Relaxed structures from a DFT study of a vacancy of W in free-standing monolayer WSe2 (2H) under 2% biaxial compression

They can include metastable forms and reference structures, such as a clean host or a free molecule. Learned potentials proposed many of the starting structures, and made any amorphous part.

A slab (Se72W35, charge +1, net moment 1 μB), relaxed in HSE06:
107
Lattice="19.3288 0 0 -9.6644 16.7392 0 0 0 19" pbc="T T F"
Se 6.424 1.87 7.746
Se 9.664 1.867 7.738
Se 12.904 1.87 7.746
Se 6.436 7.426 7.749
Se 9.664 7.427 7.743
Se 12.893 7.426 7.749
Se -4.823 10.212 7.736
Se -1.606 10.218 7.747
Se 1.606 10.218 7.747
Se 4.823 10.212 7.736
Se 8.047 10.208 7.723
Se 11.282 10.208 7.723
Se -6.404 12.983 7.682
Se -3.21 13.01 7.724
Se 0 13.013 7.73
Se 3.21 13.01 7.724
Se 6.404 12.983 7.683
Se 9.664 12.996 7.676
Se -8.046 15.766 7.677
Se -4.829 15.807 7.703
Se -1.61 15.812 7.728
Se 1.61 15.812 7.728
Se 4.828 15.807 7.704
Se 8.046 15.766 7.678
Se 3.161 1.874 7.791
Se 16.168 1.874 7.792
Se -1.595 4.65 7.813
Se 1.595 4.65 7.813
Se 4.815 4.647 7.77
Se 8.048 4.649 7.75
Se 11.281 4.649 7.751
Se 14.513 4.646 7.77
Se -3.214 7.433 7.767
Se 0 7.431 7.781
Se 3.214 7.433 7.767
Se 0 1.718 8.011
W -8.025 13.923 9.34
W 8.025 13.923 9.34
W 9.664 0.002 9.417
W 8.049 2.785 9.43
W 11.279 2.785 9.43
W 6.44 5.575 9.444
W 9.664 5.574 9.434
W 12.889 5.575 9.444
W 4.835 8.368 9.438
W 8.052 8.365 9.426
W 11.276 8.365 9.426
W 14.493 8.368 9.438
W -3.221 11.159 9.422
W 0 11.163 9.429
W 3.221 11.159 9.422
W 6.443 11.157 9.407
W 9.664 11.16 9.392
W 12.885 11.157 9.406
W -4.835 13.947 9.394
W 4.834 13.947 9.394
W -1.609 13.951 9.413
W 1.609 13.951 9.413
W -6.436 16.713 9.407
W -3.228 16.737 9.413
W 3.227 16.737 9.414
W 6.436 16.713 9.409
W -1.589 2.823 9.538
W 1.589 2.823 9.538
W 4.816 2.781 9.452
W 14.512 2.782 9.452
W -3.225 5.59 9.469
W 0 5.596 9.498
W 3.225 5.59 9.469
W -1.612 8.377 9.454
W 1.612 8.377 9.454
Se -8.185 15.883 10.897
Se 8.183 15.882 10.899
Se 9.664 13.057 11.04
Se 3.212 1.822 11.145
Se 6.444 1.844 11.116
Se 12.885 1.844 11.116
Se 16.116 1.822 11.146
Se 9.664 1.853 11.112
Se 4.838 4.643 11.141
Se 8.056 4.642 11.122
Se 11.272 4.642 11.122
Se 14.49 4.643 11.142
Se 6.449 7.442 11.124
Se 9.664 7.44 11.115
Se 12.879 7.442 11.124
Se -3.232 7.461 11.142
Se 3.232 7.461 11.142
Se -4.841 10.242 11.109
Se -1.615 10.25 11.123
Se 1.614 10.25 11.123
Se 4.84 10.242 11.109
Se 8.06 10.24 11.094
Se 11.269 10.24 11.094
Se -6.451 13.034 11.081
Se -3.227 13.026 11.094
Se 0 13.03 11.106
Se 3.227 13.026 11.095
Se 6.451 13.033 11.081
Se -4.833 15.789 11.096
Se -1.614 15.808 11.1
Se 1.613 15.808 11.1
Se 4.832 15.789 11.096
Se -1.627 4.701 11.192
Se 1.627 4.701 11.192
Se 0 7.475 11.157
Se 0 2.002 11.324

A slab (Se72W35), relaxed in HSE06:
107
Lattice="19.3288 0 0 -9.6644 16.7392 0 0 0 19" pbc="T T F"
Se 9.661 13.035 7.647
Se -7.944 15.77 7.603
Se 7.966 15.778 7.642
Se 9.665 7.435 7.743
Se -4.812 10.207 7.737
Se 4.812 10.208 7.739
Se 8.041 10.223 7.713
Se 11.286 10.222 7.712
Se -6.378 12.979 7.674
Se -3.194 13.005 7.728
Se 0.002 13.008 7.745
Se 3.197 13.007 7.734
Se 6.377 12.981 7.683
Se -4.797 15.814 7.712
Se -1.599 15.811 7.742
Se 1.604 15.812 7.746
Se 4.805 15.816 7.727
Se 3.159 1.871 7.813
Se 6.428 1.873 7.76
Se 9.666 1.869 7.755
Se 12.904 1.872 7.769
Se 16.17 1.867 7.83
Se 1.588 4.62 7.846
Se 4.814 4.645 7.783
Se 14.516 4.642 7.79
Se 8.048 4.653 7.76
Se 11.283 4.652 7.763
Se -3.208 7.42 7.782
Se 0 7.412 7.8
Se 3.208 7.422 7.779
Se 6.434 7.431 7.755
Se 12.896 7.429 7.756
Se -1.601 10.208 7.76
Se 1.602 10.209 7.761
Se -1.59 4.616 7.852
Se 0 1.606 8.108
W -8.002 13.975 9.283
W 8 13.972 9.295
W 6.457 0 9.428
W 9.665 0.002 9.434
W 12.873 -0.001 9.437
W 8.052 2.792 9.442
W 11.277 2.792 9.447
W 9.664 5.585 9.44
W -4.831 8.369 9.445
W 4.831 8.369 9.444
W 8.054 8.379 9.421
W 11.275 8.38 9.421
W -6.434 11.157 9.399
W -3.217 11.155 9.428
W 0 11.157 9.443
W 3.216 11.155 9.431
W 6.434 11.156 9.403
W 9.664 11.185 9.365
W -4.816 13.946 9.389
W -1.604 13.947 9.427
W 1.604 13.947 9.43
W 4.816 13.945 9.401
W -6.407 16.708 9.413
W 6.406 16.708 9.438
W 4.823 2.785 9.468
W 14.506 2.785 9.479
W -3.225 5.584 9.49
W 0 5.584 9.526
W 3.225 5.584 9.485
W 6.441 5.581 9.451
W 12.888 5.581 9.456
W -1.61 8.368 9.469
W 1.61 8.368 9.468
W -1.584 2.795 9.586
W 1.586 2.796 9.576
Se -8.164 15.91 10.883
Se 8.145 15.898 10.92
Se 9.668 13.114 10.975
Se 6.45 1.848 11.13
Se 12.875 1.849 11.138
Se 9.662 1.859 11.126
Se 8.059 4.653 11.129
Se 11.268 4.654 11.132
Se 6.456 7.455 11.124
Se 9.664 7.459 11.112
Se 12.872 7.457 11.125
Se -4.843 10.246 11.111
Se -1.616 10.244 11.133
Se 1.614 10.243 11.134
Se 4.842 10.243 11.113
Se 8.071 10.266 11.08
Se 11.26 10.268 11.079
Se -6.464 13.05 11.05
Se -3.228 13.022 11.102
Se -0.002 13.022 11.121
Se 3.224 13.02 11.108
Se 6.463 13.044 11.062
Se -4.811 15.785 11.1
Se -1.607 15.804 11.117
Se 1.602 15.804 11.121
Se 4.803 15.781 11.116
Se 3.23 1.812 11.163
Se 16.098 1.818 11.179
Se 4.844 4.648 11.154
Se -1.629 4.692 11.217
Se 1.631 4.689 11.213
Se 14.484 4.651 11.161
Se -3.234 7.461 11.156
Se 0 7.469 11.175
Se 3.234 7.458 11.153
Se 0.004 2.01 11.397

A slab (Se72W35, net moment 4 μB), relaxed in HSE06:
107
Lattice="19.3288 0 0 -9.6644 16.7392 0 0 0 19" pbc="T T F"
Se 16.155 1.831 7.839
Se 3.229 1.869 7.812
Se 6.447 1.86 7.815
Se 9.67 1.859 7.815
Se 12.901 1.852 7.817
Se 8.058 4.648 7.815
Se 11.282 4.644 7.817
Se 14.51 4.638 7.815
Se -1.598 4.673 7.796
Se 1.609 4.675 7.795
Se 4.835 4.657 7.815
Se -3.223 7.444 7.814
Se 3.222 7.446 7.812
Se 6.444 7.439 7.813
Se 9.667 7.436 7.815
Se 12.889 7.434 7.813
Se 0 7.453 7.814
Se -4.84 10.237 7.814
Se -1.618 10.237 7.812
Se 1.605 10.234 7.813
Se 4.827 10.227 7.814
Se 8.049 10.223 7.816
Se 11.276 10.225 7.814
Se -6.458 13.037 7.806
Se -3.234 13.027 7.817
Se -0.009 13.023 7.814
Se 3.21 13.014 7.817
Se 6.421 13.008 7.798
Se 9.66 13.009 7.813
Se -4.855 15.813 7.806
Se -1.621 15.813 7.817
Se 1.606 15.808 7.818
Se 4.818 15.785 7.799
Se 0.027 1.827 7.89
Se 8.096 15.802 7.893
Se -8.159 15.87 7.882
W 3.22 0.021 9.499
W 6.429 0 9.501
W 9.66 0.001 9.502
W -1.566 2.842 9.499
W 1.653 2.84 9.499
W 4.839 2.796 9.5
W 8.06 2.789 9.501
W 11.286 2.783 9.501
W 14.518 2.777 9.5
W -3.212 5.58 9.498
W 0.001 5.591 9.498
W 3.219 5.589 9.499
W 6.446 5.582 9.5
W 9.669 5.576 9.5
W 12.897 5.573 9.499
W -1.614 8.378 9.498
W 1.611 8.378 9.499
W 4.832 8.369 9.5
W 8.053 8.365 9.5
W 11.279 8.364 9.499
W 14.493 8.372 9.498
W 9.663 11.15 9.5
W -6.45 11.171 9.499
W -3.229 11.164 9.499
W -0.007 11.163 9.5
W 3.215 11.155 9.501
W 6.434 11.157 9.501
W 1.602 13.947 9.502
W 4.823 13.942 9.502
W 8.032 13.887 9.501
W 11.256 13.939 9.5
W -4.851 13.96 9.5
W -1.618 13.953 9.501
W 3.226 16.731 9.502
W 6.42 16.674 9.501
Se 0.027 1.828 11.108
Se 8.097 15.803 11.109
Se -8.159 15.87 11.118
Se 16.156 1.833 11.161
Se 3.227 1.869 11.186
Se 6.447 1.861 11.186
Se 9.67 1.859 11.187
Se 12.902 1.854 11.185
Se 8.058 4.649 11.185
Se 11.283 4.645 11.184
Se 14.51 4.64 11.183
Se -1.598 4.674 11.201
Se 1.609 4.675 11.202
Se 4.834 4.657 11.184
Se -3.223 7.444 11.182
Se 3.221 7.446 11.186
Se 6.444 7.439 11.187
Se 9.667 7.436 11.185
Se 12.89 7.435 11.185
Se -0.001 7.452 11.183
Se -4.84 10.236 11.183
Se -1.618 10.236 11.186
Se 1.604 10.233 11.187
Se 4.827 10.226 11.188
Se 8.049 10.223 11.185
Se 11.277 10.225 11.185
Se -6.457 13.037 11.193
Se -3.235 13.026 11.182
Se -0.01 13.021 11.188
Se 3.21 13.013 11.186
Se 6.421 13.008 11.205
Se 9.661 13.008 11.188
Se -4.856 15.813 11.193
Se -1.622 15.812 11.185
Se 1.606 15.808 11.186
Se 4.819 15.786 11.204

A slab (Se72W35), relaxed in HSE06:
107
Lattice="19.3288 0 0 -9.6644 16.7392 0 0 0 19" pbc="T T F"
Se 6.41 1.864 7.749
Se 9.664 1.861 7.741
Se 12.919 1.864 7.749
Se 9.665 7.414 7.745
Se -4.829 10.218 7.739
Se -1.609 10.232 7.749
Se 1.609 10.232 7.749
Se 4.828 10.216 7.738
Se 8.044 10.19 7.728
Se 11.285 10.191 7.728
Se 9.665 12.947 7.68
Se -6.428 12.988 7.689
Se -3.224 13.018 7.729
Se 0 13.023 7.733
Se 3.222 13.018 7.727
Se 6.427 12.986 7.687
Se -8.118 15.756 7.682
Se -4.868 15.809 7.716
Se -1.622 15.815 7.733
Se 1.621 15.815 7.732
Se 4.866 15.809 7.713
Se 8.113 15.752 7.671
Se 3.133 1.869 7.803
Se 16.196 1.87 7.8
Se 4.806 4.641 7.772
Se 8.044 4.639 7.753
Se 11.285 4.639 7.753
Se 14.523 4.641 7.772
Se -1.593 4.677 7.809
Se 1.593 4.677 7.81
Se -3.215 7.445 7.766
Se 3.214 7.445 7.767
Se 6.432 7.418 7.752
Se 12.896 7.418 7.752
Se 0 7.452 7.781
Se 0.001 1.762 8.032
W 9.664 -0.001 9.418
W 8.044 2.776 9.431
W 11.285 2.776 9.43
W 6.434 5.565 9.445
W 9.665 5.562 9.435
W 12.895 5.565 9.444
W 8.051 8.348 9.428
W 11.278 8.348 9.428
W -4.836 8.372 9.439
W 4.835 8.372 9.44
W 9.664 11.122 9.401
W -3.228 11.165 9.424
W 0 11.174 9.43
W 3.227 11.165 9.423
W 6.446 11.152 9.411
W 12.882 11.153 9.412
W -4.853 13.947 9.398
W 4.853 13.947 9.396
W 8.061 13.883 9.352
W 11.267 13.883 9.356
W -1.615 13.954 9.415
W 1.616 13.954 9.414
W -6.495 16.698 9.41
W -3.247 16.735 9.416
W 3.247 16.735 9.415
W 6.496 16.698 9.404
W 4.803 2.777 9.453
W 14.527 2.777 9.452
W -1.575 2.864 9.542
W 1.575 2.864 9.543
W -3.223 5.605 9.469
W 0 5.622 9.501
W 3.223 5.605 9.469
W -1.614 8.392 9.454
W 1.613 8.392 9.454
Se -8.24 15.867 10.917
Se 8.245 15.868 10.906
Se 3.186 1.815 11.137
Se 6.43 1.84 11.116
Se 9.665 1.847 11.11
Se 12.899 1.84 11.115
Se 16.143 1.813 11.135
Se 4.829 4.639 11.141
Se 8.053 4.632 11.121
Se 11.277 4.632 11.121
Se 14.5 4.638 11.14
Se 6.444 7.432 11.124
Se 9.665 7.425 11.116
Se 12.884 7.432 11.123
Se -3.232 7.473 11.143
Se 3.231 7.473 11.143
Se -4.843 10.244 11.111
Se 4.842 10.244 11.111
Se 8.054 10.217 11.101
Se 11.275 10.217 11.101
Se -1.617 10.263 11.123
Se 1.617 10.263 11.123
Se -6.465 13.029 11.091
Se -3.238 13.033 11.095
Se 0 13.039 11.106
Se 3.238 13.034 11.094
Se 6.465 13.029 11.088
Se 9.662 12.999 11.064
Se -4.869 15.793 11.091
Se -1.623 15.811 11.098
Se 1.624 15.81 11.097
Se 4.872 15.793 11.088
Se -1.627 4.732 11.198
Se 1.627 4.732 11.198
Se 0 7.497 11.158
Se 0 2.048 11.329

A slab (Se72W35, charge +2, net moment 2 μB), relaxed in HSE06:
107
Lattice="19.3288 0 0 -9.6644 16.7392 0 0 0 19" pbc="T T F"
Se 3.194 1.858 7.829
Se 6.438 1.864 7.805
Se 9.663 1.864 7.798
Se 12.889 1.864 7.803
Se 16.135 1.857 7.827
Se -1.602 4.668 7.814
Se 1.602 4.668 7.815
Se 4.827 4.65 7.817
Se 8.052 4.652 7.808
Se 11.276 4.652 7.806
Se 14.502 4.651 7.814
Se -3.221 7.437 7.816
Se 0 7.44 7.823
Se 3.221 7.436 7.817
Se 6.442 7.435 7.807
Se 9.664 7.437 7.806
Se 12.886 7.436 7.805
Se -4.828 10.22 7.805
Se -1.608 10.223 7.806
Se 1.608 10.223 7.806
Se 4.828 10.219 7.805
Se 8.052 10.224 7.801
Se 11.277 10.224 7.801
Se -6.411 12.999 7.773
Se -3.212 13.011 7.801
Se -0.001 13.013 7.798
Se 3.211 13.01 7.8
Se 6.41 12.998 7.773
Se 9.664 13.028 7.793
Se -8.056 15.803 7.839
Se -4.812 15.795 7.778
Se -1.608 15.809 7.798
Se 1.606 15.809 7.797
Se 4.812 15.795 7.776
Se 8.059 15.804 7.841
Se 0.001 1.767 7.984
W 6.441 -0.001 9.486
W 9.664 0.006 9.485
W 12.887 -0.001 9.483
W -1.612 2.844 9.528
W 1.612 2.844 9.529
W 4.827 2.786 9.501
W 8.054 2.788 9.491
W 11.275 2.788 9.489
W 14.502 2.786 9.498
W -3.22 5.578 9.508
W 0 5.58 9.519
W 3.219 5.578 9.51
W 6.442 5.58 9.499
W 9.664 5.579 9.494
W 12.887 5.58 9.497
W -1.614 8.373 9.503
W 1.613 8.373 9.504
W 4.838 8.365 9.498
W 8.052 8.37 9.493
W 11.277 8.369 9.492
W 14.491 8.365 9.497
W -6.443 11.161 9.487
W -3.219 11.154 9.491
W 0 11.158 9.494
W 3.218 11.154 9.491
W 6.443 11.161 9.487
W 9.664 11.165 9.483
W -8.006 13.921 9.466
W -4.83 13.947 9.482
W -1.605 13.949 9.486
W 1.605 13.949 9.485
W 4.829 13.947 9.48
W 8.006 13.922 9.465
W -6.396 16.712 9.488
W 6.395 16.712 9.487
Se 9.664 13.05 11.148
Se -8.106 15.848 11.05
Se 8.1 15.847 11.054
Se 3.214 1.842 11.185
Se 16.113 1.842 11.182
Se -0.001 1.887 11.191
Se 6.447 1.854 11.179
Se 9.665 1.859 11.178
Se 12.882 1.854 11.177
Se 4.837 4.648 11.19
Se 8.056 4.647 11.181
Se 11.273 4.647 11.18
Se 14.491 4.647 11.188
Se -1.614 4.684 11.226
Se 1.613 4.684 11.227
Se -3.228 7.447 11.19
Se 3.227 7.447 11.192
Se 6.448 7.44 11.187
Se 9.665 7.439 11.18
Se 12.881 7.439 11.186
Se 0 7.455 11.194
Se -4.834 10.23 11.179
Se -1.611 10.235 11.186
Se 1.61 10.236 11.186
Se 4.833 10.231 11.179
Se 8.056 10.234 11.175
Se 11.273 10.234 11.174
Se -6.425 13.017 11.184
Se -3.216 13.017 11.172
Se 0 13.021 11.178
Se 3.215 13.018 11.171
Se 6.424 13.017 11.184
Se -4.809 15.79 11.189
Se -1.607 15.809 11.172
Se 1.607 15.809 11.171
Se 4.808 15.79 11.186

A slab (Se72W35, charge -1, net moment 1 μB), relaxed in r2SCAN+rVV10:
107
Lattice="19.3992 0 0 -9.6996 16.8002 0 0 0 19" pbc="T T F"
Se 3.168 1.847 7.83
Se -0.003 1.936 7.807
Se 6.444 1.855 7.802
Se 9.699 1.858 7.802
Se 12.952 1.856 7.803
Se 16.224 1.852 7.828
Se -1.615 4.708 7.802
Se 1.614 4.709 7.801
Se 4.834 4.652 7.805
Se 8.076 4.652 7.805
Se 11.321 4.652 7.805
Se 14.563 4.653 7.806
Se 9.699 7.448 7.803
Se -3.234 7.48 7.801
Se 0 7.493 7.802
Se 3.234 7.481 7.801
Se 6.461 7.452 7.802
Se 12.937 7.452 7.803
Se 8.078 10.245 7.8
Se 11.32 10.245 7.8
Se -4.852 10.266 7.8
Se -1.617 10.278 7.8
Se 1.618 10.279 7.8
Se 4.853 10.267 7.8
Se 9.699 13.026 7.785
Se -6.468 13.057 7.787
Se -3.239 13.067 7.802
Se 0.001 13.072 7.799
Se 3.241 13.069 7.802
Se 6.471 13.061 7.788
Se -4.872 15.854 7.784
Se -1.625 15.865 7.802
Se 1.627 15.866 7.802
Se 4.878 15.857 7.787
Se -8.195 15.868 7.855
Se 8.206 15.877 7.861
W 4.826 2.782 9.491
W 8.073 2.784 9.49
W 11.324 2.784 9.49
W 14.57 2.783 9.492
W -1.589 2.862 9.501
W 1.577 2.864 9.499
W -3.234 5.623 9.493
W 0 5.636 9.496
W 3.233 5.622 9.493
W 6.456 5.585 9.491
W 9.699 5.583 9.491
W 12.94 5.586 9.492
W -1.619 8.418 9.492
W 1.619 8.419 9.492
W 4.853 8.403 9.491
W 8.08 8.381 9.49
W 11.318 8.381 9.49
W 14.546 8.402 9.491
W -3.237 11.202 9.49
W 0.001 11.21 9.49
W 3.238 11.203 9.49
W 6.468 11.195 9.489
W 9.699 11.172 9.487
W 12.932 11.194 9.489
W 8.1 13.95 9.482
W 11.302 13.944 9.48
W -4.862 14 9.486
W -1.619 13.999 9.488
W 1.62 14 9.489
W 4.864 14.001 9.487
W -6.498 16.736 9.486
W 6.501 16.747 9.489
W -3.254 16.788 9.488
W 0 16.794 9.489
W 3.254 16.79 9.489
Se -8.213 15.883 11.091
Se 8.218 15.889 11.094
Se 3.172 1.841 11.154
Se 16.22 1.847 11.16
Se 6.445 1.853 11.176
Se 9.698 1.857 11.177
Se 12.95 1.853 11.178
Se -0.002 1.964 11.216
Se -1.618 4.713 11.191
Se 1.617 4.713 11.191
Se 4.835 4.651 11.178
Se 8.077 4.65 11.177
Se 11.32 4.651 11.177
Se 14.561 4.653 11.179
Se 9.699 7.449 11.179
Se -3.236 7.483 11.183
Se 0 7.496 11.185
Se 3.235 7.483 11.183
Se 6.462 7.453 11.179
Se 12.936 7.453 11.18
Se 8.079 10.248 11.178
Se 11.319 10.248 11.178
Se -4.853 10.269 11.18
Se -1.618 10.281 11.181
Se 1.619 10.281 11.181
Se 4.854 10.269 11.18
Se 9.7 13.033 11.182
Se -6.473 13.063 11.185
Se -3.241 13.069 11.175
Se 0.001 13.074 11.179
Se 3.242 13.071 11.175
Se 6.476 13.065 11.185
Se -4.874 15.853 11.188
Se -1.626 15.865 11.174
Se 1.626 15.865 11.175
Se 4.877 15.856 11.189

A slab (Se72W35, charge -1, net moment 1 μB), relaxed in r2SCAN+rVV10:
107
Lattice="19.3992 0 0 -9.6996 16.8002 0 0 0 19" pbc="T T F"
Se -7.988 15.809 7.583
Se 11.326 10.24 7.743
Se -6.433 13.032 7.702
Se 6.437 13.047 7.74
Se 9.69 13.036 7.684
Se 8.1 15.844 7.743
Se -4.823 15.867 7.733
Se 3.146 1.878 7.822
Se 6.444 1.871 7.784
Se 9.704 1.868 7.79
Se 12.965 1.872 7.809
Se 14.575 4.649 7.827
Se 4.824 4.657 7.804
Se 8.075 4.659 7.789
Se 11.327 4.657 7.797
Se 9.698 7.449 7.774
Se 12.945 7.445 7.786
Se -3.222 7.457 7.808
Se 0 7.46 7.824
Se 3.222 7.463 7.802
Se 6.455 7.451 7.784
Se -4.833 10.247 7.762
Se 8.068 10.246 7.752
Se -1.606 10.257 7.786
Se 1.615 10.261 7.79
Se 4.84 10.256 7.774
Se -3.213 13.056 7.753
Se 0.007 13.064 7.777
Se 3.23 13.065 7.776
Se -1.608 15.868 7.772
Se 1.625 15.871 7.786
Se 4.867 15.877 7.783
Se 16.249 1.86 7.891
Se -1.6 4.662 7.868
Se 1.587 4.664 7.86
Se -0.02 1.675 8.133
W 11.318 13.982 9.336
W -6.459 11.191 9.429
W 6.463 11.196 9.449
W 9.702 11.192 9.413
W -4.847 13.993 9.412
W 8.09 13.978 9.372
W -6.494 16.742 9.392
W 4.825 2.783 9.485
W 8.074 2.792 9.474
W 11.322 2.792 9.486
W 14.568 2.791 9.525
W -3.234 5.618 9.523
W 3.233 5.616 9.506
W 6.457 5.59 9.48
W 9.698 5.592 9.474
W 12.939 5.592 9.491
W -4.849 8.403 9.475
W -1.617 8.412 9.498
W 1.619 8.412 9.496
W 4.85 8.402 9.476
W 8.081 8.392 9.457
W 11.317 8.393 9.455
W -3.232 11.2 9.457
W 0.002 11.206 9.475
W 3.235 11.2 9.469
W -1.615 13.998 9.458
W 1.618 13.999 9.469
W 4.852 13.999 9.455
W 6.475 16.748 9.514
W -3.231 16.795 9.456
W 0 16.797 9.471
W 3.236 16.797 9.482
W 1.577 2.841 9.595
W -1.579 2.861 9.622
W -0.004 5.628 9.553
Se -8.275 15.946 10.889
Se 8.171 15.926 11.045
Se 9.699 7.47 11.15
Se -4.862 10.287 11.144
Se 8.097 10.277 11.127
Se 11.312 10.28 11.12
Se -6.496 13.088 11.084
Se -3.252 13.075 11.132
Se 6.503 13.085 11.122
Se 9.714 13.091 11.062
Se -4.88 15.848 11.108
Se 3.205 1.796 11.161
Se 6.453 1.849 11.159
Se 16.183 1.829 11.222
Se 9.692 1.859 11.164
Se 12.93 1.852 11.184
Se 1.636 4.729 11.242
Se 4.847 4.651 11.177
Se 8.08 4.659 11.163
Se 11.31 4.663 11.17
Se 14.544 4.669 11.201
Se -3.246 7.502 11.19
Se 0.002 7.514 11.207
Se 3.245 7.49 11.184
Se 6.473 7.467 11.159
Se 12.924 7.476 11.161
Se -1.624 10.293 11.166
Se 1.622 10.288 11.17
Se 4.863 10.278 11.154
Se -0.004 13.075 11.157
Se 3.243 13.067 11.153
Se 4.836 15.84 11.172
Se -1.627 15.86 11.151
Se 1.612 15.861 11.162
Se -1.633 4.748 11.264
Se 0.007 2.054 11.417

A slab (Se72W35, charge -1, net moment 3 μB), relaxed in r2SCAN+rVV10:
107
Lattice="19.3992 0 0 -9.6996 16.8002 0 0 0 19" pbc="T T F"
Se 8.061 15.783 7.75
Se 16.258 1.833 7.845
Se 3.222 1.888 7.835
Se 6.464 1.869 7.817
Se 9.709 1.865 7.808
Se 12.966 1.859 7.806
Se 14.581 4.649 7.815
Se -1.594 4.684 7.825
Se 1.621 4.69 7.825
Se 4.852 4.671 7.82
Se 8.09 4.661 7.812
Se 11.334 4.657 7.811
Se -3.229 7.471 7.815
Se 0 7.477 7.82
Se 3.23 7.472 7.811
Se 6.467 7.459 7.808
Se 9.708 7.456 7.805
Se 12.945 7.455 7.809
Se 8.078 10.25 7.795
Se -4.858 10.274 7.808
Se -1.628 10.274 7.809
Se 1.603 10.267 7.806
Se 4.836 10.252 7.797
Se 11.322 10.256 7.799
Se 6.428 13.023 7.765
Se 9.698 13.047 7.78
Se -6.484 13.089 7.793
Se -3.254 13.079 7.81
Se -0.019 13.069 7.803
Se 3.211 13.054 7.793
Se 4.833 15.843 7.777
Se -4.889 15.88 7.806
Se -1.636 15.873 7.81
Se 1.606 15.863 7.8
Se 0.044 1.818 7.939
Se -8.217 15.942 7.883
W 8.048 13.934 9.444
W 3.218 0.024 9.508
W 6.447 0.001 9.501
W -1.527 2.84 9.529
W 4.858 2.807 9.513
W 8.093 2.796 9.5
W 11.338 2.787 9.494
W 14.591 2.776 9.497
W 1.653 2.862 9.549
W -3.222 5.609 9.508
W 0.008 5.624 9.522
W 3.241 5.624 9.511
W 6.475 5.599 9.502
W 9.712 5.592 9.496
W 12.954 5.586 9.498
W -4.851 8.405 9.498
W -1.619 8.414 9.504
W 1.616 8.412 9.503
W 4.85 8.4 9.496
W 8.087 8.391 9.491
W 11.325 8.391 9.492
W -3.245 11.209 9.496
W -0.011 11.207 9.496
W 3.223 11.194 9.489
W 6.45 11.182 9.482
W 9.697 11.186 9.479
W 12.922 11.214 9.49
W -4.877 14.015 9.495
W -1.63 14.006 9.495
W 1.604 13.996 9.488
W 4.835 13.981 9.471
W 11.29 13.996 9.482
W 6.48 16.705 9.467
W -0.005 16.798 9.494
W 3.234 16.786 9.484
Se -8.222 15.94 11.105
Se 8.152 15.852 11.054
Se 12.964 1.848 11.177
Se 16.24 1.805 11.151
Se 3.246 1.876 11.211
Se 6.477 1.865 11.193
Se 9.715 1.861 11.184
Se 14.572 4.643 11.188
Se -1.607 4.699 11.216
Se 1.635 4.722 11.227
Se 4.861 4.678 11.197
Se 8.096 4.663 11.187
Se 11.333 4.655 11.182
Se -3.236 7.48 11.192
Se 0 7.494 11.2
Se 3.238 7.487 11.196
Se 6.473 7.468 11.185
Se 9.707 7.461 11.181
Se 12.939 7.458 11.184
Se -4.864 10.28 11.182
Se -1.628 10.283 11.189
Se 1.609 10.28 11.187
Se 4.844 10.266 11.181
Se 8.08 10.261 11.173
Se 11.313 10.265 11.175
Se -6.497 13.091 11.187
Se -3.254 13.079 11.181
Se -0.011 13.073 11.183
Se 3.225 13.062 11.172
Se 6.45 13.051 11.169
Se 9.677 13.062 11.157
Se 4.849 15.837 11.168
Se -4.883 15.87 11.197
Se -1.628 15.87 11.184
Se 1.616 15.861 11.177
Se 0.056 1.937 11.25

A slab (Se72W35, charge -1, net moment 1 μB), relaxed in r2SCAN+rVV10:
107
Lattice="19.3992 0 0 -9.6996 16.8002 0 0 0 19" pbc="T T F"
Se 7.925 15.765 7.582
Se 4.77 15.838 7.731
Se 9.686 1.868 7.834
Se 12.928 1.868 7.793
Se 16.208 1.868 7.774
Se -1.602 4.697 7.82
Se 8.079 4.664 7.847
Se 11.315 4.672 7.825
Se 14.559 4.675 7.81
Se -3.232 7.475 7.832
Se 0.003 7.461 7.841
Se 3.23 7.451 7.841
Se 6.468 7.46 7.839
Se 9.704 7.472 7.835
Se 12.934 7.476 7.832
Se 4.835 10.245 7.814
Se -4.851 10.279 7.847
Se -1.627 10.268 7.839
Se 1.6 10.253 7.827
Se 8.095 10.275 7.822
Se 11.324 10.285 7.84
Se 3.192 13.04 7.791
Se 6.423 13.018 7.757
Se -0.028 13.06 7.831
Se 9.745 13.122 7.837
Se 1.579 15.859 7.806
Se -0.005 1.779 7.935
Se 3.217 1.839 7.933
Se 6.452 1.862 7.876
Se 1.619 4.63 7.872
Se 4.848 4.648 7.869
Se -6.468 13.1 7.891
Se -3.252 13.078 7.865
Se -4.886 15.881 7.915
Se -1.642 15.866 7.852
Se -8.258 15.992 8.118
W 4.823 13.989 9.444
W 8.029 14.008 9.406
W 6.435 16.731 9.371
W -1.565 2.824 9.478
W 8.089 2.802 9.541
W 11.326 2.796 9.504
W 14.566 2.787 9.468
W -3.23 5.601 9.512
W 0 5.601 9.537
W 3.235 5.606 9.547
W 6.471 5.604 9.539
W 9.705 5.603 9.523
W 12.942 5.598 9.509
W -4.849 8.402 9.525
W -1.616 8.4 9.526
W 1.617 8.399 9.527
W 4.848 8.399 9.521
W 8.086 8.411 9.518
W 11.318 8.41 9.524
W -6.463 11.199 9.543
W -3.232 11.2 9.54
W -0.005 11.196 9.522
W 3.223 11.192 9.501
W 6.452 11.191 9.492
W 9.701 11.227 9.515
W -1.618 13.998 9.541
W 1.605 13.993 9.499
W -0.004 16.797 9.521
W 3.216 16.791 9.472
W 1.639 2.808 9.619
W 4.856 2.8 9.583
W -8.05 14.049 9.606
W -4.845 14.001 9.587
W -3.223 16.798 9.568
W 3.245 0.004 9.663
Se 8.241 15.976 10.863
Se 16.217 1.797 11.099
Se 6.452 13.092 11.139
Se 4.863 15.855 11.128
Se 0.026 1.869 11.246
Se 9.724 1.866 11.209
Se 12.962 1.852 11.168
Se -1.618 4.65 11.21
Se 14.562 4.634 11.184
Se 4.859 4.689 11.243
Se 8.097 4.675 11.222
Se 11.33 4.66 11.198
Se -3.233 7.457 11.209
Se -0.002 7.471 11.219
Se 3.236 7.48 11.222
Se 6.473 7.483 11.214
Se 9.701 7.475 11.208
Se 12.933 7.46 11.207
Se -4.847 10.257 11.226
Se -1.612 10.261 11.22
Se 1.619 10.271 11.207
Se 4.846 10.277 11.196
Se 8.077 10.291 11.194
Se 11.301 10.281 11.215
Se -3.215 13.054 11.245
Se 0.013 13.063 11.211
Se 3.238 13.07 11.173
Se 9.646 13.131 11.179
Se -1.592 15.862 11.235
Se 1.631 15.862 11.188
Se 3.251 1.891 11.311
Se 6.493 1.871 11.254
Se 1.617 4.704 11.253
Se -6.455 13.043 11.266
Se -4.805 15.856 11.295
Se -7.989 15.813 11.418
